Relaxed crystal structures

Ga4Si3O8 (P-1), relaxed in r2SCAN:
{"group": "P-1", "cell": {"a": 7.118, "b": 11.346, "c": 7.486, "alpha": 107.22, "beta": 85.36, "gamma": 82.17}, "sites": [["Ga", "2i", 0.4782, 0.2658, 0.7333], ["Ga", "2i", 0.5161, 0.9909, 0.6677], ["Ga", "2i", 0.8213, 0.4699, 0.0124], ["Ga", "2i", 0.6397, 0.5366, 0.3614], ["Si", "2i", 0.1865, 0.1441, 0.9931], ["Si", "2i", 0.7513, 0.1313, 0.9639], ["Si", "2i", 0.4061, 0.3297, 0.1744], ["O", "2i", 0.2515, 0.0076, 0.0186], ["O", "2i", -0.0389, 0.1661, 0.9818], ["O", "2i", 0.2303, 0.2514, 0.1778], ["O", "2i", 0.6058, 0.2313, 0.1361], ["O", "2i", 0.3109, 0.1452, 0.803], ["O", "2i", 0.6781, 0.1315, 0.7647], ["O", "2i", 0.392, 0.3865, 0.9992], ["O", "2i", 0.408, 0.4407, 0.3693]]}

InGaSiO4 (P63), no spin, relaxed in r2SCAN:
{"group": "P6_3", "cell": {"a": 5.24, "c": 9.102}, "sites": [["In", "2a", 0, 0, 0], ["Ga", "2b", "1/3", "2/3", 0.2391], ["Si", "2b", "1/3", "2/3", 0.8624], ["O", "2b", "1/3", "2/3", 0.0403], ["O", "6c", 0.0211, 0.6303, 0.8074]]}

KGa5Sn8O16 (I-4), relaxed in r2SCAN:
{"group": "I-4", "cell": {"a": 9.228, "c": 15.204}, "sites": [["K", "2b", 0, 0, 0.5], ["Ga", "2a", 0, 0, 0], ["Ga", "8g", 0.3041, 0.1556, 0.0155], ["Sn", "8g", 0.6522, 0.105, 0.1336], ["Sn", "8g", 0.6074, 0.1334, 0.8752], ["O", "8g", 0.1727, 0.0215, 0.0579], ["O", "8g", 0.2311, 0.3418, 1.0026], ["O", "8g", 0.4235, 0.1174, 0.1091], ["O", "8g", 0.3873, 0.0911, 0.9117]]}

Ga2SnO4 (Ama2), no spin, relaxed in r2SCAN:
{"group": "Ama2", "cell": {"a": 8.676, "b": 9.077, "c": 5.25}, "sites": [["Sn", "4b", 0.25, 0.0264, 0.925], ["Ga", "8c", 0.0551, 0.3396, -0.0295], ["O", "4a", 0, 0, 0.2897], ["O", "8c", 0.0708, 0.1769, 0.7588], ["O", "4b", 0.25, 0.3685, 0.1144]]}

CuGa5Ti2O12 (Pbam), relaxed in r2SCAN:
{"group": "Pbam", "cell": {"a": 9.344, "b": 15.657, "c": 2.996}, "sites": [["Cu", "2c", 0, 0.5, 0], ["Ga", "2a", 0, 0, 0], ["Ga", "4g", 0.5265, 0.2015, 0], ["Ga", "4h", 0.3199, 0.3494, 0.5], ["Ti", "4h", 0.244, 0.1354, 0.5], ["O", "4h", 0.6254, 0.1507, 0.5], ["O", "4g", 0.1584, 0.1969, 0], ["O", "4h", 0.4014, 0.2412, 0.5], ["O", "4g", 0.3772, 0.0973, 0], ["O", "4h", 0.1165, 0.0482, 0.5], ["O", "4g", 0.3803, 0.4022, 0]]}

Ca6Ga7Nb3O24 (R-3c), relaxed in r2SCAN:
{"group": "R-3c", "cell": {"a": 17.652, "c": 10.809}, "sites": [["Ca", "18e", 0.1178, 0, 0.25], ["Ca", "18e", 0.625, 0, 0.25], ["Nb", "18d", 0.5, 0, 0], ["Ga", "6b", 0, 0, 0], ["Ga", "36f", 0.8367, 0.0401, 0.4178], ["O", "36f", 0.0874, 0.0903, 0.1138], ["O", "36f", 0.8467, 0.2717, 0.7531], ["O", "36f", 0.2794, 0.0406, 0.6214], ["O", "36f", 0.7885, 0.5955, 0.5133]]}

Cd6Ga7Nb3O24 (R-3c), relaxed in r2SCAN:
{"group": "R-3c", "cell": {"a": 17.604, "c": 10.834}, "sites": [["Cd", "18e", 0.1136, 0, 0.25], ["Cd", "18e", 0.6241, 0, 0.25], ["Nb", "18d", 0.5, 0, 0], ["Ga", "6b", 0, 0, 0], ["Ga", "36f", 0.8366, 0.0407, 0.4171], ["O", "36f", 0.0874, 0.0899, 0.1133], ["O", "36f", 0.8488, 0.2718, 0.7556], ["O", "36f", 0.2791, 0.0407, 0.6198], ["O", "36f", 0.7868, 0.5932, 0.5153]]}

Cd3Ga4MoO12 (Ia-3), relaxed in r2SCAN:
{"group": "Ia-3", "cell": {"a": 12.349}, "sites": [["Cd", "24d", 0.1319, 0, 0.25], ["Mo", "8a", 0, 0, 0], ["Ga", "8b", 0.25, 0.25, 0.25], ["Ga", "24d", 0.3703, 0, 0.25], ["O", "48e", 0.9715, 0.0416, 0.1461], ["O", "48e", 0.8083, 0.2185, 0.102]]}

Ca3Ga4MoO12 (Ia-3), relaxed in LDA:
{"group": "Ia-3", "cell": {"a": 12.221}, "sites": [["Ca", "24d", 0.1297, 0, 0.25], ["Mo", "8a", 0, 0, 0], ["Ga", "8b", 0.25, 0.25, 0.25], ["Ga", "24d", 0.369, 0, 0.25], ["O", "48e", 0.97, 0.0458, 0.1454], ["O", "48e", 0.809, 0.2187, 0.102]]}
